Relaxed structures from a DFT study of Sc vacancy in Al3Sc (Pm-3m)

They can include metastable forms and reference structures, such as a clean host or a free molecule. Learned potentials proposed many of the starting structures, and made any amorphous part.

A periodic cell (Al81Sc26), relaxed in r2SCAN:
107
Lattice="12.2599 0 0 0 12.2599 0 0 0 12.2599" pbc="T T T"
Sc 4.098 0.001 0
Sc 8.162 0.001 0
Al 1.99 1.991 0
Al 6.13 2.046 0
Al 10.27 1.991 0
Sc 0 4.099 0
Sc 4.087 4.088 0
Sc 8.173 4.088 0
Al 2.045 6.131 0
Al 6.13 6.131 0
Al 10.214 6.131 0
Sc 0 8.163 0
Sc 4.087 8.174 0
Sc 8.173 8.174 0
Al 6.13 10.216 0
Al 1.99 10.271 0
Al 10.27 10.271 0
Al 1.989 0.001 1.99
Al 6.13 0.001 2.045
Al 10.27 0.001 1.99
Al 0 1.991 1.99
Al 4.077 2.034 2.033
Al 8.183 2.034 2.033
Al 2.033 4.078 2.033
Al 6.13 4.084 2.043
Al 10.227 4.078 2.033
Al 0 6.131 2.045
Al 4.083 6.131 2.043
Al 8.177 6.131 2.043
Al 2.033 8.184 2.033
Al 6.13 8.178 2.043
Al 10.227 8.184 2.033
Al 4.077 10.228 2.033
Al 8.183 10.228 2.033
Al 0 10.271 1.99
Sc 0 0.001 4.098
Sc 4.087 0.001 4.087
Sc 8.173 0.001 4.087
Al 2.033 2.034 4.077
Al 6.13 2.044 4.083
Al 10.227 2.034 4.077
Sc 0 4.089 4.087
Sc 4.079 4.08 4.079
Sc 8.181 4.08 4.079
Al 2.043 6.131 4.083
Al 6.13 6.131 4.086
Al 10.217 6.131 4.083
Sc 0 8.174 4.087
Sc 4.079 8.183 4.079
Sc 8.181 8.183 4.079
Al 2.033 10.228 4.077
Al 6.13 10.218 4.083
Al 10.227 10.228 4.077
Al 2.045 0.001 6.13
Al 6.13 0.001 6.13
Al 10.214 0.001 6.13
Al 0 2.047 6.13
Al 4.083 2.044 6.13
Al 8.177 2.044 6.13
Al 2.043 4.084 6.13
Al 6.13 4.088 6.13
Al 10.217 4.084 6.13
Al 0 6.131 6.13
Al 4.087 6.131 6.13
Al 8.173 6.131 6.13
Al 2.043 8.178 6.13
Al 6.13 8.175 6.13
Al 10.217 8.178 6.13
Al 0 10.215 6.13
Al 4.083 10.218 6.13
Al 8.177 10.218 6.13
Sc 0 0.001 8.161
Sc 4.087 0.001 8.173
Sc 8.173 0.001 8.173
Al 2.033 2.034 8.183
Al 6.13 2.044 8.177
Al 10.227 2.034 8.183
Sc 0 4.088 8.173
Sc 4.079 4.08 8.181
Sc 8.181 4.08 8.181
Al 2.043 6.131 8.177
Al 6.13 6.131 8.174
Al 10.217 6.131 8.177
Sc 0 8.174 8.173
Sc 4.079 8.183 8.182
Sc 8.181 8.182 8.182
Al 2.033 10.228 8.183
Al 6.13 10.218 8.177
Al 10.227 10.228 8.183
Al 6.13 0.001 10.214
Al 4.077 2.034 10.227
Al 8.183 2.034 10.227
Al 2.033 4.078 10.227
Al 6.13 4.084 10.217
Al 10.227 4.078 10.227
Al 0 6.131 10.215
Al 4.083 6.131 10.217
Al 8.177 6.131 10.217
Al 2.033 8.184 10.227
Al 6.13 8.178 10.217
Al 10.227 8.184 10.227
Al 4.077 10.228 10.227
Al 8.183 10.228 10.227
Al 1.989 0.001 10.27
Al 10.27 0.001 10.27
Al 0 1.991 10.27
Al 0 10.272 10.27

A periodic cell (Al81Sc26), relaxed in r2SCAN:
107
Lattice="12.2599 0 0 0 12.2599 0 0 0 12.2599" pbc="T T T"
Al 2.009 1.98 0.02
Al 10.25 1.98 0.02
Sc 4.092 4.088 0.001
Sc 8.168 4.088 0.001
Al 2.048 6.13 0.01
Al 10.212 6.13 0.01
Sc 0 8.179 0.019
Sc 4.081 8.17 0.004
Sc 8.178 8.17 0.004
Al 2.043 10.249 0.003
Al 10.216 10.25 0.003
Al 6.13 0.001 2.047
Al 4.084 2.035 2.04
Al 8.176 2.035 2.04
Al 2.015 4.03 2.048
Al 10.245 4.031 2.048
Al 6.13 4.089 2.04
Al 0 6.136 2.047
Al 4.078 6.128 2.044
Al 8.181 6.128 2.044
Al 2.035 8.208 2.049
Al 6.13 8.158 2.044
Al 10.225 8.208 2.049
Al 4.09 10.228 2.045
Al 8.169 10.228 2.045
Al 2.115 12.218 2.017
Al 10.144 12.218 2.017
Sc -0.001 1.785 2.131
Al 0 10.394 2.096
Al 2.066 2.011 4.1
Al 10.193 2.011 4.1
Al 6.13 2.054 4.086
Sc 0 4.124 4.118
Sc 4.102 4.097 4.086
Sc 8.158 4.097 4.085
Al 2.05 6.136 4.079
Al 6.13 6.135 4.092
Al 10.209 6.136 4.079
Sc 0 8.188 4.076
Sc 4.084 8.173 4.083
Sc 8.175 8.173 4.083
Al 6.13 10.2 4.09
Al 2.008 10.286 4.087
Al 10.251 10.286 4.087
Sc 4.139 12.25 4.103
Sc 8.12 12.251 4.103
Al 0 1.965 6
Al 4.081 2.04 6.123
Al 8.178 2.04 6.123
Al 2.048 4.083 6.122
Al 6.13 4.085 6.139
Al 10.211 4.083 6.122
Al 0 6.149 6.131
Al 4.077 6.133 6.133
Al 8.182 6.133 6.133
Al 2.032 8.192 6.115
Al 6.13 8.174 6.135
Al 10.227 8.192 6.115
Al 4.079 10.22 6.128
Al 8.18 10.22 6.127
Al 0 10.295 6.061
Al 2.015 12.258 6.077
Al 6.13 12.258 6.145
Al 10.244 12.259 6.077
Sc 0 0.019 8.155
Sc 4.088 -0.001 8.179
Sc 8.171 -0.001 8.179
Al 2.03 2.029 8.156
Al 6.13 2.047 8.176
Al 10.229 2.029 8.156
Sc 0 4.077 8.157
Sc 4.069 4.074 8.175
Sc 8.19 4.074 8.175
Al 2.035 6.131 8.172
Al 6.13 6.13 8.176
Al 10.224 6.131 8.172
Sc 0 8.185 8.172
Sc 4.06 8.187 8.173
Sc 8.2 8.187 8.173
Al 2.025 10.245 8.17
Al 6.13 10.209 8.17
Al 10.234 10.245 8.17
Al 4.072 2.04 10.227
Al 8.187 2.04 10.227
Al 2.037 4.076 10.224
Al 6.13 4.09 10.213
Al 10.222 4.076 10.224
Al 0 6.145 10.209
Al 4.08 6.13 10.214
Al 8.179 6.13 10.214
Al 2.032 8.188 10.23
Al 6.13 8.167 10.21
Al 10.227 8.189 10.23
Al 4.075 10.215 10.217
Al 8.184 10.215 10.217
Al 0 10.267 10.248
Al 6.13 12.254 10.197
Al 2.023 0.009 10.253
Al 10.236 0.009 10.253
Al 0 2.015 10.26
Sc 0 4.132 12.243
Sc 4.159 12.248 12.236
Sc 8.1 12.248 12.236
Al 6.13 2.061 12.256
Al 6.13 6.13 12.252
Al 6.13 10.193 12.258
Al 0.001 12.21 12.256

A periodic cell (Al81Sc26), relaxed in r2SCAN:
107
Lattice="12.2599 0 0 0 12.2599 0 0 0 12.2599" pbc="T T T"
Al 2.025 1.989 0.001
Al 10.235 1.989 0.001
Al 6.13 2.059 0.005
Sc 4.097 4.095 0.001
Sc 8.162 4.095 0.001
Al 2.05 6.143 0.005
Al 10.209 6.143 0.005
Sc 0 8.194 0.01
Sc 4.093 8.168 0
Sc 8.167 8.168 0
Al 2.078 10.23 0.007
Al 10.181 10.231 0.008
Al 0 12.001 0.208
Al 6.13 0.005 2.042
Sc 0 1.867 2.042
Al 4.052 2.029 2.042
Al 8.208 2.029 2.042
Al 2.024 4.053 2.042
Al 6.13 4.089 2.042
Al 10.236 4.053 2.042
Al 4.077 6.135 2.042
Al 8.183 6.135 2.042
Al 0 6.175 2.042
Al 2.035 8.231 2.042
Al 6.13 8.156 2.042
Al 10.225 8.232 2.042
Al 4.107 10.225 2.042
Al 8.153 10.225 2.042
Al 2.063 12.197 2.042
Al 10.197 12.197 2.043
Al 0.001 12.002 3.877
Al 2.025 1.989 4.084
Al 10.235 1.989 4.084
Al 6.13 2.059 4.079
Sc 4.097 4.095 4.083
Sc 8.162 4.095 4.083
Sc 0 4.154 4.107
Al 2.05 6.143 4.08
Al 6.13 6.131 4.092
Al 10.209 6.143 4.08
Sc 0 8.194 4.075
Sc 4.093 8.168 4.085
Sc 8.167 8.168 4.085
Al 2.078 10.23 4.078
Al 6.13 10.198 4.09
Al 10.182 10.231 4.077
Sc 4.154 12.252 4.098
Sc 8.105 12.252 4.098
Al 0 1.971 6.011
Al 2.024 0.005 6.076
Al 10.235 0.005 6.076
Al 4.072 2.041 6.116
Al 8.188 2.041 6.116
Al 2.041 4.079 6.118
Al 6.13 4.085 6.135
Al 10.218 4.079 6.118
Al 4.076 6.13 6.133
Al 8.183 6.13 6.133
Al 0 6.151 6.135
Al 2.036 8.189 6.117
Al 6.13 8.174 6.135
Al 10.223 8.189 6.117
Al 4.073 10.219 6.126
Al 8.186 10.22 6.126
Al 0 10.278 6.074
Al 6.13 12.257 6.142
Sc 0 0.015 8.172
Sc 4.092 0.005 8.172
Sc 8.168 0.005 8.172
Al 2.028 2.026 8.172
Al 6.13 2.05 8.172
Al 10.232 2.026 8.172
Sc 0 4.078 8.172
Sc 4.062 4.07 8.172
Sc 8.197 4.07 8.172
Al 2.033 6.131 8.172
Al 6.13 6.127 8.172
Al 10.227 6.131 8.172
Sc 0 8.192 8.172
Sc 4.061 8.19 8.172
Sc 8.199 8.19 8.172
Al 2.033 10.248 8.172
Al 6.13 10.213 8.172
Al 10.226 10.248 8.172
Al 4.072 2.041 10.228
Al 8.188 2.041 10.228
Al 2.041 4.079 10.227
Al 6.13 4.085 10.209
Al 10.218 4.079 10.227
Al 4.076 6.13 10.212
Al 8.183 6.13 10.212
Al 0 6.151 10.21
Al 2.036 8.189 10.228
Al 6.13 8.174 10.21
Al 10.223 8.189 10.228
Al 4.073 10.219 10.219
Al 8.186 10.219 10.219
Al 6.13 12.257 10.203
Al 2.025 0.005 10.269
Al 10.235 0.005 10.269
Al 0 1.971 10.334
Al 0 10.278 10.271
Sc 0 4.153 12.238
Sc 4.154 12.252 12.247
Sc 8.105 12.252 12.247
Al 6.13 6.131 12.253
Al 6.13 10.198 12.255

A periodic cell (Al81Sc26), relaxed in r2SCAN:
107
Lattice="12.2599 0 0 0 12.2599 0 0 0 12.2599" pbc="T T T"
Sc 4.126 0.018 0.002
Sc 8.134 0.018 0.002
Al 2.03 2.034 0.022
Al 10.23 2.034 0.022
Al 6.13 2.069 0.001
Sc 4.087 4.102 0.001
Sc 8.174 4.102 0.001
Al 2.046 6.141 0.002
Al 6.13 6.143 0.003
Al 10.215 6.141 0.002
Sc 0 8.16 0.01
Sc 4.089 8.189 0
Sc 8.171 8.189 0
Al 6.13 10.227 0.004
Al 1.997 10.287 0.004
Al 10.263 10.287 0.004
Al 0 0.192 0.176
Al 2.03 0.038 2.019
Al 10.23 0.038 2.018
Al 4.107 2.057 2.041
Al 8.154 2.057 2.041
Al 2.02 4.066 2.04
Al 6.13 4.105 2.047
Al 10.241 4.065 2.04
Al 0 6.112 2.046
Al 4.073 6.139 2.045
Al 8.188 6.139 2.045
Al 2.037 8.195 2.033
Al 6.13 8.186 2.044
Al 10.223 8.195 2.033
Al 4.068 10.245 2.034
Al 8.193 10.245 2.034
Al 0 10.293 1.997
Al 6.13 0.017 2.053
Al 2.02 2.056 4.05
Al 10.241 2.056 4.05
Sc 0 0.01 4.102
Sc 4.087 0.017 4.087
Sc 8.174 0.017 4.087
Al 6.13 2.062 4.089
Sc 0 4.11 4.094
Sc 4.082 4.097 4.081
Sc 8.178 4.097 4.081
Al 2.041 6.143 4.088
Al 6.13 6.145 4.083
Al 10.22 6.143 4.088
Sc 0 8.19 4.08
Sc 4.078 8.196 4.079
Sc 8.182 8.196 4.079
Al 2.034 10.241 4.079
Al 6.13 10.235 4.084
Al 10.226 10.241 4.079
Al 2.046 0.018 6.126
Al 6.13 0.018 6.127
Al 10.215 0.018 6.126
Al 0 2.062 6.097
Al 4.072 2.061 6.124
Al 8.188 2.061 6.124
Al 2.041 4.104 6.128
Al 6.13 4.099 6.129
Al 10.22 4.104 6.128
Al 0 6.15 6.134
Al 4.081 6.147 6.131
Al 8.179 6.147 6.131
Al 2.041 8.191 6.132
Al 6.13 8.194 6.132
Al 10.219 8.191 6.132
Al 0 10.228 6.133
Al 4.081 10.234 6.13
Al 8.18 10.234 6.13
Sc 0 0.026 8.144
Sc 4.089 0.016 8.173
Sc 8.171 0.016 8.173
Al 2.037 2.049 8.18
Al 10.223 2.049 8.18
Al 6.13 2.06 8.171
Sc 0 4.096 8.174
Sc 4.078 4.094 8.18
Sc 8.182 4.094 8.18
Al 2.041 6.148 8.175
Al 6.13 6.147 8.178
Al 10.219 6.148 8.175
Sc 0 8.194 8.178
Sc 4.074 8.201 8.186
Sc 8.187 8.201 8.186
Al 2.031 10.249 8.189
Al 6.13 10.232 8.177
Al 10.23 10.249 8.189
Al 6.13 0.019 10.212
Al 4.068 2.049 10.229
Al 8.193 2.049 10.229
Al 2.034 4.095 10.226
Al 6.13 4.099 10.22
Al 10.226 4.095 10.226
Al 0 6.149 10.212
Al 4.081 6.145 10.219
Al 8.18 6.145 10.219
Al 2.031 8.204 10.233
Al 6.13 8.193 10.217
Al 10.23 8.204 10.233
Al 4.074 10.245 10.23
Al 8.187 10.245 10.23
Al 1.997 0.019 10.271
Al 10.263 0.019 10.271
Al 0 2.013 10.278
Al 0 10.317 10.302
Sc 0 4.118 12.254
